Relaxed crystal structures

Li2NdSb2 (P4/nmm), relaxed in r2SCAN:
{"group": "P4/nmm", "origin": 2, "cell": {"a": 4.612, "c": 11.013}, "sites": [["Nd", "2c", 0.25, 0.25, 0.2281], ["Sb", "2a", 0.75, 0.25, 0], ["Li", "2b", 0.75, 0.25, 0.5], ["Sb", "2c", 0.25, 0.25, 0.6482], ["Li", "2c", 0.25, 0.25, 0.879]]}

Li2NdTe2 (P-3m1), relaxed in r2SCAN:
{"group": "P-3m1", "cell": {"a": 4.486, "c": 7.62}, "sites": [["Nd", "1a", 0, 0, 0], ["Te", "2d", "1/3", "2/3", 0.255], ["Li", "2d", "1/3", "2/3", 0.6314]]}

Li4NdTe3 (R-3m), relaxed in r2SCAN:
{"group": "R-3m", "cell": {"a": 4.576, "c": 67.072}, "sites": [["Nd", "6c", 0, 0, 0.3583], ["Te", "3a", 0, 0, 0], ["Te", "6c", 0, 0, 0.2787], ["Te", "6c", 0, 0, 0.1105], ["Te", "3b", 0, 0, 0.5], ["Li", "6c", 0, 0, 0.068], ["Li", "6c", 0, 0, 0.2366], ["Li", "6c", 0, 0, 0.458], ["Li", "6c", 0, 0, 0.1525]]}

Li7Nd2Te6 (R3m), relaxed in r2SCAN:
{"group": "R3m", "cell": {"a": 4.554, "c": 67.864}, "sites": [["Nd", "3a", 0, 0, 0.3608], ["Nd", "3a", 0, 0, 0.6385], ["Te", "3a", 0, 0, -0.0013], ["Te", "3a", 0, 0, 0.7184], ["Te", "3a", 0, 0, 0.1091], ["Te", "3a", 0, 0, 0.4988], ["Te", "3a", 0, 0, 0.8882], ["Te", "3a", 0, 0, 0.277], ["Li", "3a", 0, 0, 0.7616], ["Li", "3a", 0, 0, 0.4551], ["Li", "3a", 0, 0, 0.1495], ["Li", "3a", 0, 0, 0.8443], ["Li", "3a", 0, 0, 0.5391], ["Li", "3a", 0, 0, 0.2334], ["Li", "3a", 0, 0, 0.9286]]}

Li2NdTe2 (P-3m1), relaxed in r2SCAN:
{"group": "P-3m1", "cell": {"a": 4.551, "c": 22.311}, "sites": [["Nd", "1a", 0, 0, 0], ["Nd", "2d", "1/3", "2/3", 0.841], ["Te", "2d", "1/3", "2/3", 0.0806], ["Te", "2c", 0, 0, 0.2471], ["Te", "2d", "1/3", "2/3", 0.4153], ["Li", "2d", "1/3", "2/3", 0.2875], ["Li", "2c", 0, 0, 0.3737], ["Li", "2d", "1/3", "2/3", 0.5421]]}

Li5Nd2Zn3Sb6 (R3m), relaxed in r2SCAN:
{"group": "R3m", "cell": {"a": 4.449, "c": 67.801}, "sites": [["Nd", "3a", 0, 0, 0.3624], ["Nd", "3a", 0, 0, 0.6392], ["Sb", "3a", 0, 0, 0.0013], ["Sb", "3a", 0, 0, 0.7232], ["Sb", "3a", 0, 0, 0.4426], ["Sb", "3a", 0, 0, 0.1625], ["Sb", "3a", 0, 0, 0.8838], ["Sb", "3a", 0, 0, 0.2792], ["Zn", "3a", 0, 0, 0.7625], ["Zn", "3a", 0, 0, 0.4822], ["Zn", "3a", 0, 0, 0.2019], ["Li", "3a", 0, 0, 0.0729], ["Li", "3a", 0, 0, 0.8019], ["Li", "3a", 0, 0, 0.523], ["Li", "3a", 0, 0, 0.2394], ["Li", "3a", 0, 0, 0.9307]]}

Li2NdTe2 (P-3m1), relaxed in PBEsol:
{"group": "P-3m1", "cell": {"a": 4.499, "c": 21.894}, "sites": [["Nd", "1a", 0, 0, 0], ["Nd", "2d", "1/3", "2/3", 0.8424], ["Te", "2d", "1/3", "2/3", 0.0798], ["Te", "2c", 0, 0, 0.2453], ["Te", "2d", "1/3", "2/3", 0.4144], ["Li", "2d", "1/3", "2/3", 0.2855], ["Li", "2c", 0, 0, 0.3725], ["Li", "2d", "1/3", "2/3", 0.542]]}
